Relaxed structures from a DFT study of Cd on In's site at the coherent twin boundary on (111) in InAs (F-43m)

They can include metastable forms and reference structures, such as a clean host or a free molecule. Learned potentials proposed many of the starting structures, and made any amorphous part.

A guest at one site (As120CdIn119, charge -1), relaxed in r2SCAN:
240
Lattice="12.9594 -7.4821 0 0 14.9643 0 0 0 35.287" pbc="T T T"
As 6.481 -3.741 2.633
As 10.809 -3.747 2.627
As 0 0 2.628
As 4.311 -0.004 2.627
As 8.64 0 2.636
As 2.152 3.736 2.627
As 6.479 3.741 2.632
As 10.801 3.752 2.627
As 0 7.484 2.632
As 4.32 7.483 2.636
As 8.649 7.478 2.627
As 2.159 11.234 2.627
In 8.648 -4.992 3.5
In 10.802 -1.256 3.502
In 2.132 -1.23 3.515
In 6.472 -1.243 3.502
In 0.001 2.462 3.515
In 4.314 2.491 3.5
In 8.648 2.501 3.502
In 2.159 6.226 3.502
In 6.489 6.239 3.502
In 10.828 6.252 3.515
In 0.001 9.985 3.5
In 4.313 9.983 3.502
As 8.643 -4.989 6.154
As 2.168 -1.251 6.168
As 6.481 -1.248 6.155
As 10.802 -1.245 6.155
As 0.001 2.503 6.168
As 4.318 2.493 6.154
As 8.638 2.495 6.155
As 2.159 6.237 6.155
As 6.48 6.234 6.155
As 10.793 6.231 6.168
As 0.001 9.979 6.154
As 4.322 9.977 6.155
In 10.803 -6.236 7.041
In 4.324 -2.495 7.046
In 8.643 -2.494 7.036
In 2.158 1.246 7.041
In 6.479 1.247 7.036
In 10.8 1.25 7.036
In 0.001 4.993 7.047
In 4.319 4.988 7.036
In 8.637 4.987 7.047
In 2.161 8.732 7.036
In 6.483 8.729 7.036
In 0.001 12.475 7.041
As 10.799 -6.235 9.702
As 4.323 -2.495 9.705
As 8.641 -2.494 9.697
As 2.161 1.248 9.702
As 6.48 1.247 9.697
As 10.8 1.248 9.697
As 0 4.991 9.705
As 4.319 4.988 9.697
As 8.637 4.987 9.706
As 2.161 8.73 9.697
As 6.481 8.729 9.697
As 0 12.47 9.702
In 8.639 -4.988 10.578
In 2.16 -1.247 10.578
In 6.482 -1.247 10.579
In 10.798 -1.245 10.579
In 0 2.494 10.578
In 4.32 2.494 10.578
In 8.639 2.492 10.579
In 2.161 6.237 10.579
In 6.477 6.235 10.579
In 10.799 6.235 10.578
In 0 9.976 10.578
In 4.321 9.974 10.579
As 8.639 -4.988 13.226
As 2.16 -1.247 13.226
As 6.481 -1.246 13.227
As 10.799 -1.246 13.227
As 0 2.494 13.226
As 4.321 2.495 13.226
As 8.64 2.493 13.227
As 2.161 6.236 13.227
As 6.479 6.236 13.227
As 10.8 6.235 13.226
As 0 9.976 13.226
As 4.32 9.975 13.227
In 6.479 -3.741 14.107
In 10.8 -3.741 14.106
In 0 0 14.107
In 4.32 0 14.106
In 8.64 0 14.109
In 2.16 3.741 14.106
In 6.48 3.741 14.107
In 10.8 3.741 14.106
In 0 7.482 14.107
In 4.32 7.482 14.109
In 8.64 7.482 14.106
In 2.16 11.223 14.106
As 6.48 -3.741 16.753
As 10.8 -3.741 16.753
As 0 0 16.754
As 4.32 0 16.753
As 8.64 0 16.756
As 2.16 3.741 16.753
As 6.48 3.741 16.753
As 10.8 3.741 16.753
As 0 7.482 16.753
As 4.32 7.482 16.756
As 8.64 7.482 16.753
As 2.16 11.223 16.753
In 10.799 -6.235 17.637
In 4.319 -2.494 17.637
In 8.639 -2.495 17.637
In 2.16 1.247 17.637
In 6.479 1.247 17.637
In 10.8 1.247 17.637
In 0 4.987 17.637
In 4.32 4.987 17.637
In 8.64 4.988 17.637
In 2.159 8.729 17.637
In 6.48 8.729 17.637
In 0 12.47 17.637
As 10.799 -6.235 20.281
As 4.32 -2.494 20.282
As 8.639 -2.495 20.281
As 2.16 1.247 20.281
As 6.479 1.247 20.281
As 10.8 1.247 20.281
As 0 4.987 20.282
As 4.32 4.987 20.281
As 8.64 4.988 20.282
As 2.159 8.729 20.281
As 6.48 8.729 20.281
As 0 12.47 20.281
In 8.639 -4.989 21.168
In 2.159 -1.247 21.166
In 6.479 -1.247 21.165
In 10.799 -1.248 21.165
In 0 2.493 21.166
In 4.319 2.493 21.167
In 8.64 2.493 21.165
In 2.16 6.234 21.165
In 6.479 6.235 21.165
In 10.8 6.235 21.166
In 0 9.976 21.167
In 4.319 9.975 21.165
As 8.639 -4.988 23.809
As 2.159 -1.247 23.807
As 6.479 -1.246 23.806
As 10.798 -1.248 23.806
As 0 2.493 23.807
As 4.32 2.494 23.809
As 8.641 2.493 23.806
As 2.161 6.234 23.806
As 6.48 6.236 23.806
As 10.8 6.235 23.807
As 0 9.975 23.809
As 4.318 9.975 23.806
In 6.477 -3.741 24.697
In 10.8 -3.742 24.7
In -0.001 -0.001 24.703
In 4.319 -0.001 24.7
In 8.639 -0.001 24.701
In 2.159 3.74 24.7
In 6.481 3.742 24.697
In 10.799 3.741 24.7
In -0.001 7.479 24.697
In 4.319 7.481 24.701
In 8.64 7.481 24.7
In 2.159 11.223 24.7
As 6.474 -3.738 27.345
As 10.801 -3.744 27.349
As 4.317 0 27.349
As 2.159 3.738 27.349
As 6.485 3.744 27.345
As 10.801 3.743 27.349
As 0 7.475 27.345
As 8.643 7.482 27.349
As 2.158 11.225 27.349
As 0 0 27.351
As 8.64 0 27.351
As 4.32 7.482 27.351
In 8.635 -4.985 28.229
In 10.799 -1.251 28.237
In 2.159 -1.246 28.247
In 6.477 -1.245 28.237
In 0 2.492 28.247
In 4.326 2.497 28.229
In 8.643 2.495 28.237
In 2.161 6.231 28.237
In 6.483 6.237 28.237
In 10.802 6.236 28.247
In 0 9.97 28.229
In 4.317 9.977 28.237
As 8.633 -4.985 30.863
As 10.8 -1.254 30.876
As 2.15 -1.241 30.882
As 6.474 -1.244 30.876
As 0 2.482 30.882
As 4.326 2.497 30.863
As 8.645 2.498 30.876
As 2.159 6.228 30.876
As 6.486 6.238 30.876
As 10.81 6.241 30.882
As 0 9.968 30.863
As 4.314 9.98 30.876
In 10.784 -6.226 31.785
In 4.309 -2.487 31.764
In 8.633 -2.495 31.757
In 10.804 1.241 31.757
In 2.175 1.256 31.785
In 6.483 1.253 31.757
In 0 4.975 31.764
In 4.327 4.987 31.757
In 8.652 4.995 31.764
In 2.156 8.723 31.757
In 6.477 8.735 31.757
In 0 12.453 31.785
As 10.808 -6.24 34.401
As 4.307 -2.486 34.406
As 8.631 -2.488 34.399
As 2.152 1.242 34.4
As 10.799 1.237 34.399
As 6.489 1.251 34.399
As 0 4.973 34.406
As 4.328 4.994 34.399
As 8.653 4.996 34.406
As 2.161 8.719 34.399
As 6.47 8.734 34.399
As 0 12.48 34.4
In 10.784 -3.768 35.256
In 6.468 -3.734 35.269
Cd 0.001 0 35.277
In 4.305 0.028 35.256
In 8.64 0 35.274
In 2.177 3.714 35.257
In 6.492 3.748 35.268
In 10.831 3.741 35.256
In 0.001 7.468 35.269
In 4.32 7.482 35.274
In 8.655 7.51 35.256
In 2.129 11.223 35.256
